Relaxed point defects in Sn2O3 (R-3)

Each is one defect in a periodic cell, named by the atoms that it adds and removes. Nearby atoms may have rearranged, and its site needn't be the most stable one. Unless it was free, the lattice is the bulk crystal's, which may come from another functional.

One Sn vacancy (O36Sn23, charge +2, atomic moments summing to 1.5 μB), loosely relaxed in r2SCAN+rVV10:
59
Lattice="5.3141 -9.2043 0 -2.657 -7.6702 6.867 -7.9711 -1.534 -6.867" pbc="T T T"
O -3.58 -9.097 -5.784
O -6.241 -4.605 -5.675
Sn -5.267 -6.243 -4.738
Sn -2.725 -10.721 -4.649
Sn 0.059 -9.262 -2.107
Sn -5.525 -9.246 -2.149
Sn -2.718 -4.658 -2.138
Sn -2.581 -13.739 -2.028
O -4.506 -10.724 -1.364
O -1.761 -9.183 -1.389
O -1.696 -12.194 -1.213
O 3.507 -9.26 -1.163
O -4.485 -7.707 -1.19
O 0.963 -7.621 -1.237
O -4.434 -13.741 -1.125
O 0.9 -10.787 -1.076
O -7.265 -9.199 -1.062
O -9.731 -7.57 -1.097
O -1.809 -6.294 -1.118
O -7.068 -6.208 -1.113
O 0.799 -4.622 -1.134
O -4.551 -4.535 -1.083
O -1.722 -3.049 -1.138
O -6.986 -12.172 -1.017
Sn -2.691 -7.979 -0.068
Sn 2.713 -7.67 -0.107
Sn -0.054 -6.183 -0.071
Sn -5.334 -15.246 -0.017
Sn -5.086 -12.073 -0.004
Sn 2.667 -10.807 -0.007
Sn -8.032 -7.658 0.04
Sn -5.277 -6.115 -0.048
Sn 0.002 -3.116 0.023
Sn -0.199 -12.119 0.114
Sn -7.966 -10.782 0.111
O -0.888 -7.72 1.031
O -3.556 -6.305 1.017
O 1.717 -6.247 1.018
O -0.844 -13.812 1.148
O -6.091 -13.709 1.087
O 1.711 -12.265 1.069
O 4.391 -10.835 1.128
O 1.941 -9.19 1.062
O -6.283 -7.522 1.112
O -0.832 -4.667 1.098
O -3.615 -15.387 1.163
O -3.521 -12.225 1.219
O -6.197 -10.714 1.183
O -8.795 -9.206 1.186
O -3.592 -9.16 1.281
O -0.707 -10.726 1.482
Sn -2.69 -13.759 2.086
Sn -5.368 -9.072 2.118
Sn 0.18 -9.092 2.135
Sn -2.709 -4.688 2.116
Sn 0.021 -12.155 4.681
Sn -2.571 -7.714 4.692
O 0.938 -13.817 5.693
O -1.709 -9.299 5.822

One Sn vacancy (O36Sn23, charge -4), relaxed in r2SCAN+rVV10:
59
Lattice="5.3141 -9.2043 0 -2.657 -7.6702 6.867 -7.9711 -1.534 -6.867" pbc="T T T"
O -3.566 -9.105 -5.744
O -6.232 -4.531 -5.728
Sn -5.238 -6.141 -4.681
Sn -2.648 -10.738 -4.636
Sn -2.626 -13.844 -2.277
Sn -5.368 -9.164 -2.288
Sn -0.014 -9.165 -2.288
Sn -2.715 -4.633 -2.169
O -4.56 -10.753 -1.388
O -1.773 -9.078 -1.366
O -1.716 -12.342 -1.346
O -4.465 -13.781 -1.134
O -7.007 -12.262 -1.061
O 0.884 -10.773 -1.118
O -7.222 -9.197 -1.135
O 3.476 -9.216 -1.099
O -9.717 -7.598 -1.087
O -4.407 -7.627 -1.113
O 0.958 -7.583 -1.118
O -7.028 -6.242 -1.125
O -1.795 -6.203 -1.072
O 0.797 -4.594 -1.1
O -4.515 -4.549 -1.087
O -1.727 -3.008 -1.111
Sn -5.302 -15.261 -0.001
Sn -5.024 -12.1 -0.021
Sn -0.266 -12.143 -0.022
Sn -7.905 -10.774 -0.004
Sn 2.59 -10.774 -0.002
Sn -2.673 -7.961 -0.012
Sn -7.961 -7.67 0.026
Sn 2.668 -7.665 0.013
Sn -0.06 -6.166 -0.012
Sn -5.269 -6.114 -0.003
Sn -0.003 -3.065 0.026
O -3.599 -15.436 1.141
O -0.825 -13.806 1.108
O -6.119 -13.745 1.073
O 1.688 -12.249 1.074
O -6.186 -10.769 1.099
O 4.37 -10.793 1.11
O -8.776 -9.241 1.117
O 1.901 -9.201 1.145
O -0.919 -7.651 1.107
O -6.24 -7.575 1.135
O -3.542 -6.235 1.084
O 1.727 -6.169 1.089
O -0.814 -4.607 1.131
O -3.588 -12.355 1.302
O -0.801 -10.761 1.281
O -3.549 -9.142 1.299
Sn -2.724 -4.629 2.157
Sn -2.64 -13.822 2.26
Sn -5.284 -9.182 2.27
Sn 0.009 -9.234 2.252
Sn 0.014 -12.231 4.683
Sn -2.648 -7.661 4.675
O 0.937 -13.876 5.736
O -1.72 -9.281 5.764

One Sn vacancy (O36Sn23, charge +1, atomic moments summing to 2.3 μB), loosely relaxed in r2SCAN+rVV10:
59
Lattice="5.3141 -9.2043 0 -2.657 -7.6702 6.867 -7.9711 -1.534 -6.867" pbc="T T T"
O -3.582 -9.089 -5.767
O -6.243 -4.587 -5.687
Sn -5.262 -6.207 -4.722
Sn -2.718 -10.727 -4.65
Sn -5.508 -9.236 -2.158
Sn 0.035 -9.213 -2.177
Sn -2.718 -4.663 -2.144
Sn -2.582 -13.765 -2.039
O -4.516 -10.736 -1.382
O -1.76 -9.183 -1.365
O -1.713 -12.214 -1.222
O -4.476 -7.69 -1.203
O 0.96 -7.601 -1.191
O -4.436 -13.752 -1.13
O 0.883 -10.757 -1.088
O -7.26 -9.196 -1.077
O 3.503 -9.239 -1.144
O -9.721 -7.575 -1.081
O -1.8 -6.281 -1.104
O -7.065 -6.22 -1.107
O 0.799 -4.615 -1.115
O -4.556 -4.542 -1.092
O -1.727 -3.043 -1.144
O -6.998 -12.199 -1.042
Sn -2.685 -7.98 -0.072
Sn 2.697 -7.662 -0.075
Sn -5.326 -15.251 -0.009
Sn -5.081 -12.077 -0.012
Sn 2.647 -10.797 -0.024
Sn -0.053 -6.177 -0.046
Sn -5.272 -6.123 -0.037
Sn -0.007 -3.102 0.022
Sn -0.2 -12.111 0.083
Sn -7.951 -10.785 0.086
Sn -8.013 -7.666 0.06
O -3.55 -6.296 1.021
O -0.837 -13.809 1.136
O -6.095 -13.71 1.08
O 1.708 -12.266 1.051
O 4.377 -10.826 1.117
O -6.19 -10.727 1.149
O 1.939 -9.194 1.085
O -0.898 -7.701 1.06
O -6.261 -7.544 1.12
O 1.722 -6.222 1.053
O -0.83 -4.65 1.11
O -3.607 -15.389 1.167
O -3.525 -12.249 1.218
O -8.798 -9.221 1.171
O -3.589 -9.187 1.22
O -0.713 -10.749 1.476
Sn -2.669 -13.764 2.101
Sn 0.156 -9.11 2.136
Sn -2.719 -4.676 2.125
Sn -5.315 -9.111 2.169
Sn 0.004 -12.185 4.681
Sn -2.587 -7.702 4.703
O 0.939 -13.825 5.709
O -1.709 -9.298 5.807

One Sn vacancy (O36Sn23, charge -3, atomic moments summing to 0.8 μB), relaxed in r2SCAN+rVV10:
59
Lattice="5.3141 -9.2043 0 -2.657 -7.6702 6.867 -7.9711 -1.534 -6.867" pbc="T T T"
O -3.562 -9.106 -5.747
O -6.23 -4.538 -5.726
Sn -5.241 -6.148 -4.675
Sn -2.646 -10.738 -4.643
Sn -2.629 -13.837 -2.275
Sn -5.359 -9.191 -2.273
Sn 0.021 -9.15 -2.209
Sn -2.716 -4.627 -2.167
O -1.761 -9.103 -1.36
O -1.723 -12.339 -1.333
O -4.54 -10.749 -1.338
O -4.45 -13.778 -1.117
O 0.878 -10.761 -1.134
O -7.208 -9.209 -1.134
O 3.467 -9.215 -1.107
O -9.728 -7.602 -1.104
O -4.407 -7.636 -1.117
O 0.962 -7.58 -1.128
O -7.03 -6.237 -1.13
O -1.794 -6.215 -1.087
O 0.795 -4.594 -1.104
O -4.521 -4.54 -1.087
O -1.73 -3 -1.117
O -6.987 -12.257 -1.04
Sn -5.306 -15.263 -0.007
Sn -5.018 -12.112 0.007
Sn -0.274 -12.139 -0.012
Sn -7.904 -10.778 0.005
Sn 2.594 -10.769 -0.001
Sn -2.674 -7.945 -0.017
Sn -7.972 -7.678 -0.007
Sn 2.674 -7.664 0.016
Sn -0.061 -6.156 -0.011
Sn -5.269 -6.11 -0.018
Sn -0.002 -3.062 0.025
O -3.601 -15.456 1.131
O -0.834 -13.814 1.117
O -6.108 -13.747 1.087
O 1.676 -12.244 1.056
O -6.182 -10.761 1.129
O 4.37 -10.79 1.112
O -8.765 -9.235 1.117
O 1.888 -9.199 1.133
O -0.919 -7.656 1.087
O -6.252 -7.566 1.118
O -3.547 -6.237 1.076
O 1.722 -6.174 1.083
O -0.829 -4.603 1.122
O -3.567 -12.368 1.334
O -0.802 -10.748 1.281
O -3.561 -9.15 1.287
Sn -2.643 -13.88 2.233
Sn -5.319 -9.144 2.204
Sn -2.732 -4.621 2.155
Sn 0.012 -9.221 2.251
Sn 0.026 -12.215 4.688
Sn -2.652 -7.672 4.669
O 0.933 -13.871 5.74
O -1.716 -9.277 5.769

One O vacancy (O35Sn24, charge +2), loosely relaxed in r2SCAN+rVV10:
59
Lattice="5.3141 -9.2043 0 -2.657 -7.6702 6.867 -7.9711 -1.534 -6.867" pbc="T T T"
O -3.657 -9.12 -5.67
O -6.166 -4.418 -5.73
Sn -5.27 -6.111 -4.63
Sn -3.121 -10.687 -4.421
Sn -2.664 -13.698 -2.296
Sn -5.229 -9.221 -2.222
Sn 0.001 -9.179 -2.225
Sn -2.593 -4.529 -2.214
O -6.954 -12.341 -1.253
O -6.964 -6.134 -1.307
O -4.356 -10.849 -1.161
O -7.2 -9.215 -1.203
O -4.362 -7.624 -1.163
O -4.435 -13.898 -1.095
O -1.718 -12.187 -1.14
O 0.913 -10.767 -1.097
O -1.852 -9.196 -1.145
O 3.432 -9.196 -1.071
O 0.896 -7.574 -1.1
O -1.727 -6.147 -1.089
O -4.457 -4.564 -1.143
O -9.743 -7.759 -0.994
O 0.835 -4.526 -1.028
O -1.683 -2.958 -1.045
Sn -7.879 -10.893 -0.247
Sn -7.889 -7.544 -0.247
Sn -5.256 -6.113 -0.07
Sn -5.317 -15.39 0.049
Sn -5.243 -12.338 -0.028
Sn 0.002 -12.269 -0.007
Sn -2.631 -10.733 0.004
Sn 2.62 -10.734 0.034
Sn -2.624 -7.665 -0.009
Sn 2.606 -7.657 0.021
Sn -0.008 -6.09 0.044
Sn -0.001 -3.015 0.134
O -6.251 -10.782 0.969
O -6.267 -7.645 0.972
O -3.53 -15.515 1.083
O -6.087 -13.814 1.126
O -0.826 -13.844 1.053
O -3.549 -12.224 1.112
O 1.717 -12.224 1.143
O -0.915 -10.799 1.123
O -3.479 -9.205 1.082
O -0.913 -7.604 1.137
O -3.587 -6.218 1.107
O 1.739 -6.158 1.142
O 4.312 -10.758 1.235
O 1.87 -9.193 1.202
O -0.794 -4.572 1.21
Sn -5.319 -9.217 2.142
Sn -2.619 -13.853 2.206
Sn -0.022 -9.213 2.252
Sn -2.683 -4.624 2.252
Sn -0.067 -12.415 4.612
Sn -2.77 -7.687 4.649
O 0.949 -13.916 5.767
O -1.77 -9.139 5.908

One O vacancy (O35Sn24, charge -2), relaxed in r2SCAN+rVV10:
59
Lattice="5.3141 -9.2043 0 -2.657 -7.6702 6.867 -7.9711 -1.534 -6.867" pbc="T T T"
O -3.555 -9.162 -5.834
O -6.293 -4.823 -5.702
Sn -2.251 -10.706 -4.898
Sn -5.322 -6.28 -4.619
Sn 0.009 -9.222 -2.265
Sn -2.688 -13.881 -2.164
Sn -5.38 -9.222 -2.191
Sn -2.709 -4.614 -2.237
O -4.576 -13.715 -1.154
O 0.924 -10.838 -1.165
O -1.836 -9.209 -1.175
O 3.431 -9.211 -1.208
O 0.921 -7.63 -1.17
O -9.752 -7.537 -1.227
O -1.733 -6.225 -1.188
O 0.784 -4.618 -1.178
O -1.736 -12.244 -1.116
O -4.403 -10.794 -1.095
O -4.403 -7.615 -1.107
O -4.538 -4.639 -1.119
O -1.762 -3.066 -1.118
O -7.107 -12.125 -0.987
O -7.098 -9.182 -1.049
O -7.114 -6.234 -0.986
Sn 2.676 -7.682 -0.058
Sn 0.003 -6.148 -0.056
Sn -5.311 -15.299 -0.04
Sn 0.01 -12.291 -0.005
Sn -2.648 -10.74 -0.044
Sn 2.676 -10.748 -0.043
Sn -2.654 -7.668 -0.044
Sn -5.351 -6.174 0.046
Sn 0.018 -3.076 -0.018
Sn -5.354 -12.224 0.074
Sn -8.057 -10.664 0.238
Sn -8.068 -7.714 0.241
O 1.83 -9.221 1.045
O -3.627 -15.09 1.129
O -6.171 -13.811 1.117
O 1.745 -12.201 1.105
O -3.569 -12.138 1.144
O -0.905 -10.786 1.074
O 4.412 -10.768 1.056
O -3.389 -9.199 1.104
O -0.914 -7.62 1.066
O 1.701 -6.289 1.1
O -3.549 -6.183 1.08
O -0.855 -4.642 1.059
O -0.773 -13.788 1.16
O -6.144 -10.778 1.273
O -6.129 -7.605 1.275
Sn 0.028 -9.201 2.184
Sn -2.641 -4.613 2.204
Sn -2.638 -13.698 2.268
Sn -5.164 -9.201 2.296
Sn -2.644 -7.654 4.592
Sn 0.017 -12.136 4.69
O -1.805 -9.308 5.625
O 0.879 -13.809 5.733

One O vacancy (O35Sn24, charge -4), loosely relaxed in r2SCAN+rVV10:
59
Lattice="5.3141 -9.2043 0 -2.657 -7.6702 6.867 -7.9711 -1.534 -6.867" pbc="T T T"
O -6.249 -4.867 -5.802
O -3.716 -8.847 -5.6
Sn -5.283 -6.291 -4.63
Sn -1.232 -10.892 -4.489
Sn -0.007 -9.115 -2.431
Sn -2.693 -4.603 -2.307
Sn -2.698 -13.924 -2.192
Sn -5.485 -9.193 -2.217
O -4.578 -13.785 -1.185
O -1.791 -12.251 -1.163
O -4.419 -10.798 -1.233
O 0.932 -10.76 -1.16
O -1.868 -9.204 -1.244
O -4.435 -7.601 -1.175
O -1.75 -6.23 -1.225
O -4.571 -4.615 -1.22
O 0.743 -4.605 -1.198
O -1.791 -3.071 -1.185
O -7.103 -12.118 -1.066
O 1.053 -7.573 -1.112
O -4.419 -16.79 -1.007
O -7.169 -9.183 -0.984
O 3.527 -9.191 -1.035
O -7.135 -6.279 -1.003
Sn -0.025 -12.251 -0.115
Sn -2.687 -10.7 -0.102
Sn -2.685 -7.682 -0.087
Sn 0.002 -6.178 -0.09
Sn -5.32 -12.233 -0.047
Sn 2.658 -10.759 -0.001
Sn -5.344 -6.134 -0.025
Sn -0.043 -3.107 0.018
Sn -5.337 -15.295 0.067
Sn 2.693 -7.653 0.094
Sn -8.03 -10.732 0.243
Sn -8.037 -7.718 0.356
O -3.561 -12.151 1.044
O -0.943 -10.786 1.025
O -3.476 -9.189 1.049
O -0.94 -7.659 1.018
O -3.544 -6.144 1.008
O -0.876 -4.721 1.043
O -3.571 -15.088 1.113
O -0.792 -13.759 1.079
O -6.13 -13.708 1.118
O 1.65 -12.25 1.055
O -6.097 -10.808 1.137
O 1.798 -9.237 1.118
O 1.614 -6.249 1.185
O -1.093 -1.884 1.186
O -6.098 -7.509 1.251
Sn -2.66 -4.579 2.149
Sn -2.604 -13.653 2.241
Sn -0.035 -9.223 2.159
Sn -5.381 -9.215 2.348
Sn -0.009 -12.189 4.691
Sn -2.618 -7.648 4.731
O 0.885 -13.777 5.763
O -1.782 -9.303 5.763

One O vacancy (O35Sn24, charge -1, atomic moments summing to 0.7 μB), relaxed in r2SCAN+rVV10:
59
Lattice="5.3141 -9.2043 0 -2.657 -7.6702 6.867 -7.9711 -1.534 -6.867" pbc="T T T"
O -3.59 -9.148 -5.802
O -6.271 -4.645 -5.705
Sn -2.497 -10.698 -4.812
Sn -5.333 -6.208 -4.636
Sn -0.007 -9.221 -2.256
Sn -2.683 -13.864 -2.173
Sn -5.286 -9.242 -2.232
Sn -2.7 -4.598 -2.235
O 0.915 -10.831 -1.158
O -7.064 -9.185 -1.152
O -1.847 -9.218 -1.162
O 3.442 -9.202 -1.18
O -9.735 -7.574 -1.165
O 0.913 -7.617 -1.171
O -1.74 -6.21 -1.174
O 0.803 -4.593 -1.156
O -4.547 -13.748 -1.118
O -1.736 -12.243 -1.11
O -4.389 -10.812 -1.086
O -4.394 -7.622 -1.12
O -4.534 -4.634 -1.123
O -1.744 -3.034 -1.116
O -7.087 -12.146 -1.007
O -7.111 -6.233 -1.011
Sn 2.655 -7.667 -0.06
Sn -0.006 -6.133 -0.055
Sn -5.311 -15.314 -0.022
Sn 0.006 -12.294 -0.001
Sn -2.645 -10.751 -0.014
Sn 2.657 -10.741 -0.042
Sn -2.653 -7.673 -0.037
Sn -5.344 -6.175 0.023
Sn 0.014 -3.061 -0.01
Sn -5.34 -12.241 0.073
Sn -8.01 -10.636 0.137
Sn -8.024 -7.752 0.151
O -6.15 -13.817 1.136
O -0.783 -13.807 1.149
O -3.563 -12.189 1.148
O 1.747 -12.207 1.102
O -0.901 -10.792 1.09
O 4.388 -10.761 1.087
O -3.402 -9.205 1.115
O 1.83 -9.206 1.054
O -0.912 -7.611 1.069
O -3.56 -6.191 1.082
O 1.711 -6.232 1.081
O -0.829 -4.618 1.077
O -3.618 -15.275 1.151
O -6.171 -10.778 1.236
O -6.164 -7.618 1.224
Sn 0.02 -9.195 2.19
Sn -2.642 -4.616 2.203
Sn -2.636 -13.776 2.256
Sn -5.193 -9.201 2.284
Sn -2.656 -7.648 4.604
Sn 0.021 -12.16 4.676
O 0.903 -13.824 5.733
O -1.778 -9.268 5.693

One O vacancy (O35Sn24, charge -3, atomic moments summing to 0.5 μB), loosely relaxed in r2SCAN+rVV10:
59
Lattice="5.3141 -9.2043 0 -2.657 -7.6702 6.867 -7.9711 -1.534 -6.867" pbc="T T T"
O -3.565 -9.129 -5.801
O -6.293 -4.84 -5.731
Sn -2.116 -10.749 -4.864
Sn -5.349 -6.294 -4.618
Sn -0.031 -9.218 -2.363
Sn -2.716 -4.624 -2.291
Sn -5.428 -9.22 -2.166
Sn -2.702 -13.897 -2.149
O 0.914 -10.81 -1.173
O -1.863 -9.219 -1.197
O 3.477 -9.216 -1.2
O 0.954 -7.648 -1.185
O -9.72 -7.531 -1.172
O -1.74 -6.235 -1.211
O 0.796 -4.628 -1.2
O -1.771 -3.08 -1.164
O -4.584 -13.714 -1.134
O -1.762 -12.255 -1.105
O -4.426 -10.792 -1.093
O -4.422 -7.611 -1.112
O -4.551 -4.632 -1.146
O -7.109 -12.11 -0.98
O -7.12 -9.176 -0.981
O -7.121 -6.239 -0.963
Sn 2.679 -10.755 -0.065
Sn -2.661 -7.673 -0.061
Sn 2.694 -7.686 -0.052
Sn 0.011 -6.172 -0.1
Sn -5.31 -15.295 -0.001
Sn 0.006 -12.274 -0.032
Sn -2.664 -10.733 -0.038
Sn -5.345 -6.153 0.044
Sn 0.004 -3.098 -0.043
Sn -5.362 -12.22 0.089
Sn -8.075 -10.673 0.266
Sn -8.06 -7.691 0.318
O 1.84 -9.232 1.043
O -0.91 -7.637 1.032
O -0.852 -4.674 1.028
O -6.183 -13.797 1.138
O 1.742 -12.214 1.075
O -0.906 -10.775 1.066
O -3.415 -9.186 1.103
O 1.685 -6.295 1.095
O -3.532 -6.168 1.062
O -0.923 -1.631 1.055
O -3.61 -15.059 1.151
O -0.763 -13.767 1.159
O -3.579 -12.128 1.154
O -6.164 -10.781 1.282
O -6.113 -7.565 1.295
Sn 0.036 -9.195 2.168
Sn -2.628 -4.604 2.187
Sn -2.615 -13.671 2.314
Sn -5.201 -9.192 2.34
Sn -2.596 -7.644 4.604
Sn 0.039 -12.132 4.682
O -1.78 -9.324 5.628
O 0.893 -13.795 5.735

One interstitial Sn atom (O36Sn25, charge +4), loosely relaxed in r2SCAN+rVV10:
61
Lattice="5.3141 -9.2043 0 -2.657 -7.6702 6.867 -7.9711 -1.534 -6.867" pbc="T T T"
O -3.599 -9.182 -5.757
O -6.185 -4.477 -5.779
Sn -2.585 -10.773 -4.656
Sn -5.31 -6.09 -4.674
Sn -2.684 -4.548 -2.448
Sn -2.51 -13.746 -2.319
Sn 0.037 -9.259 -2.29
Sn -5.308 -9.151 -2.348
O -4.475 -16.679 -1.264
O -4.588 -13.942 -1.279
O -4.391 -10.839 -1.294
O -7.206 -9.17 -1.281
O -7.103 -12.22 -1.218
O -1.643 -12.21 -1.217
O 3.472 -9.259 -1.173
O -1.837 -9.199 -1.207
O -4.368 -7.578 -1.154
O 0.967 -7.58 -1.223
O -7.005 -6.159 -1.196
O 0.722 -4.566 -1.171
O 0.95 -10.838 -1.099
O -1.86 -5.968 -0.908
O -4.232 -4.6 -0.866
O -1.871 -3.226 -0.859
Sn -5.342 -12.268 -0.167
Sn -2.688 -10.763 -0.13
Sn -7.962 -10.697 -0.12
Sn -7.977 -7.653 -0.141
Sn 2.703 -7.665 -0.108
Sn -0.036 -12.227 0.049
Sn -2.661 -7.754 -0.027
Sn -5.351 -6.204 0.016
Sn 0.083 -6.168 -0.04
Sn 0.058 -3.045 0.043
Sn 2.634 -10.672 0.057
Sn -5.305 -15.329 0.232
Sn -2.643 -4.623 0.677
O -3.582 -12.309 0.9
O -8.866 -9.169 0.909
O -6.225 -10.785 0.965
O -3.494 -9.271 1.043
O -0.902 -7.609 1.032
O 1.861 -6.114 0.96
O -3.505 -15.415 1.087
O -0.812 -13.824 1.075
O -6.109 -13.724 1.11
O -0.997 -10.779 1.086
O 4.394 -10.795 1.092
O 1.83 -9.121 1.081
O -6.28 -7.678 1.053
O -3.612 -6.301 1.207
O -0.697 -4.632 1.207
O 1.703 -12.15 1.257
Sn -5.329 -9.266 2.139
Sn -2.644 -13.763 2.172
Sn -0.018 -9.187 2.19
Sn 2.646 -13.816 4.055
Sn -0.189 -12.138 4.535
Sn -2.713 -7.832 4.55
O 1.08 -13.863 5.603
O -1.768 -9.344 5.639

One interstitial Sn atom (O36Sn25, charge -2), loosely relaxed in r2SCAN+rVV10:
61
Lattice="5.3141 -9.2043 0 -2.657 -7.6702 6.867 -7.9711 -1.534 -6.867" pbc="T T T"
O -6.19 -4.571 -5.876
O -3.556 -9.143 -5.762
Sn -2.586 -10.795 -4.591
Sn -5.252 -6.134 -4.513
Sn -5.197 -3.263 -3.379
Sn -2.538 -4.522 -2.385
Sn -2.622 -13.774 -2.315
Sn -0.027 -9.316 -2.302
Sn -5.283 -9.211 -2.294
O -7.022 -12.213 -1.198
O -7.176 -9.169 -1.224
O -7.031 -6.173 -1.167
O 0.791 -4.615 -1.205
O -4.526 -13.797 -1.094
O -4.379 -10.808 -1.126
O -1.836 -9.263 -1.135
O 3.472 -9.211 -1.087
O 0.943 -7.681 -1.125
O -9.718 -7.591 -1.148
O -4.393 -7.629 -1.145
O -1.747 -6.246 -1.135
O -4.489 -4.535 -1.083
O -1.744 -2.974 -1.118
O -1.718 -12.269 -0.998
O 0.899 -10.778 -0.957
Sn -7.977 -10.733 -0.144
Sn -7.974 -7.655 -0.058
Sn 0.001 -6.181 -0.065
Sn -5.325 -15.328 0.008
Sn -5.31 -12.269 0.004
Sn -2.653 -10.763 0.03
Sn -2.649 -7.704 -0.026
Sn 2.655 -7.666 0.031
Sn -5.297 -6.135 -0.036
Sn 0.016 -3.092 -0.046
Sn 2.678 -10.74 0.063
Sn 0.021 -12.286 0.16
O -6.259 -10.745 1.029
O -8.801 -9.226 1.003
O -3.569 -15.409 1.105
O -3.452 -9.218 1.108
O -6.251 -7.621 1.076
O -0.922 -7.636 1.125
O -3.572 -6.216 1.092
O 1.699 -6.195 1.082
O -0.805 -4.626 1.067
O -0.864 -1.622 1.117
O -0.775 -13.868 1.194
O -6.123 -13.785 1.157
O -3.582 -12.219 1.165
O 1.79 -12.223 1.227
O -0.934 -10.811 1.222
O 1.891 -9.216 1.203
Sn -2.577 -4.68 2.238
Sn -2.677 -13.848 2.283
Sn -5.345 -9.167 2.27
Sn 0.02 -9.182 2.253
Sn 0.001 -12.296 4.609
Sn -2.722 -7.636 4.616
O -1.76 -9.281 5.642
O 0.918 -13.864 5.731

One interstitial Sn atom (O36Sn25, charge -4), loosely relaxed in r2SCAN+rVV10:
61
Lattice="5.3141 -9.2043 0 -2.657 -7.6702 6.867 -7.9711 -1.534 -6.867" pbc="T T T"
O -3.535 -9.147 -5.771
O -6.182 -4.518 -5.843
Sn -2.593 -10.77 -4.609
Sn -5.17 -6.066 -4.325
Sn -5.222 -3.148 -3.45
Sn -2.693 -4.542 -2.869
Sn -2.605 -13.766 -2.35
Sn -0.036 -9.236 -2.359
Sn -5.267 -9.201 -2.264
O -4.56 -13.794 -1.152
O -7.023 -12.195 -1.224
O -7.18 -9.169 -1.242
O 0.997 -7.715 -1.17
O -9.692 -7.59 -1.153
O -7.038 -6.148 -1.206
O 0.866 -4.642 -1.16
O -4.377 -10.814 -1.111
O -1.818 -9.306 -1.124
O 3.534 -9.224 -1.08
O -4.372 -7.668 -1.12
O -1.63 -6.39 -1.118
O -4.52 -4.56 -1.13
O -1.689 -3 -1.099
O -1.73 -12.266 -1.037
O 0.922 -10.797 -1.043
Sn -7.964 -10.722 -0.129
Sn -7.942 -7.631 -0.052
Sn -5.322 -15.324 -0.023
Sn -5.324 -12.276 -0.007
Sn 2.711 -10.793 0.009
Sn -2.609 -7.739 0.001
Sn 2.676 -7.701 0.02
Sn 0.042 -6.222 -0.047
Sn -5.283 -6.148 -0.037
Sn 0.034 -3.114 -0.039
Sn 0.04 -12.308 0.081
Sn -2.645 -10.773 0.053
O -8.817 -9.201 0.998
O -3.577 -15.372 1.08
O -6.152 -13.8 1.095
O -3.57 -12.282 1.125
O -6.271 -10.783 1.056
O 4.465 -10.819 1.139
O -6.267 -7.56 1.053
O 1.715 -6.294 1.087
O -3.531 -6.205 1.072
O -0.758 -4.657 1.101
O -0.765 -13.852 1.174
O 1.787 -12.234 1.204
O -0.895 -10.858 1.195
O 1.916 -9.277 1.159
O -3.362 -9.247 1.163
O -0.862 -7.697 1.173
Sn 0.062 -9.245 2.247
Sn -2.563 -4.683 2.201
Sn -2.653 -13.863 2.282
Sn -5.288 -9.358 2.664
Sn 0.018 -12.308 4.611
Sn -2.688 -7.655 4.594
O -1.737 -9.282 5.64
O 0.931 -13.91 5.691

One interstitial Sn atom (O36Sn25, charge +1, atomic moments summing to 0.6 μB), relaxed in r2SCAN+rVV10:
61
Lattice="5.3141 -9.2043 0 -2.657 -7.6702 6.867 -7.9711 -1.534 -6.867" pbc="T T T"
O -6.196 -4.534 -5.806
O -3.557 -9.166 -5.741
Sn -2.624 -10.751 -4.714
Sn -5.259 -6.12 -4.651
Sn -5.512 -2.955 -3.027
Sn -2.734 -13.918 -2.276
Sn -5.281 -9.169 -2.271
Sn -0.038 -9.074 -2.253
Sn -2.609 -4.621 -2.179
O -4.519 -13.831 -1.164
O -7.028 -12.239 -1.188
O -1.614 -12.203 -1.173
O -4.362 -10.808 -1.186
O -7.143 -9.192 -1.194
O -7.049 -6.201 -1.159
O 0.879 -10.857 -1.079
O -1.843 -9.167 -1.13
O 3.445 -9.21 -1.117
O -9.714 -7.621 -1.145
O -4.371 -7.568 -1.141
O 0.924 -7.597 -1.074
O -1.718 -6.186 -1.092
O 0.803 -4.61 -1.127
O -4.523 -4.498 -1.083
O -1.738 -3.023 -1.092
Sn -5.298 -12.275 -0.058
Sn -7.956 -10.752 -0.119
Sn -2.645 -10.726 -0.051
Sn -5.315 -15.354 -0.018
Sn 2.654 -10.743 0.005
Sn -7.969 -7.685 -0.049
Sn -2.659 -7.651 0.021
Sn 2.657 -7.68 0.03
Sn -5.321 -6.122 -0.026
Sn 0.016 -6.124 0.04
Sn 0.021 -3.065 -0.013
Sn 0.012 -12.257 0.23
O -3.536 -12.239 1.022
O -6.233 -10.795 1.04
O -8.773 -9.236 1.039
O -3.575 -15.424 1.082
O -6.085 -13.801 1.1
O 4.409 -10.788 1.097
O -3.485 -9.213 1.081
O 1.84 -9.223 1.135
O -6.237 -7.613 1.073
O -3.588 -6.154 1.095
O 1.753 -6.196 1.144
O -0.782 -4.581 1.144
O -0.841 -13.847 1.158
O 1.783 -12.196 1.222
O -0.97 -10.76 1.173
O -0.935 -7.589 1.154
Sn -2.716 -13.835 2.219
Sn -5.324 -9.208 2.168
Sn 0.014 -9.163 2.269
Sn -2.597 -4.642 2.27
Sn -0.023 -12.316 4.629
Sn -2.708 -7.663 4.61
O -1.75 -9.274 5.686
O 0.916 -13.888 5.759
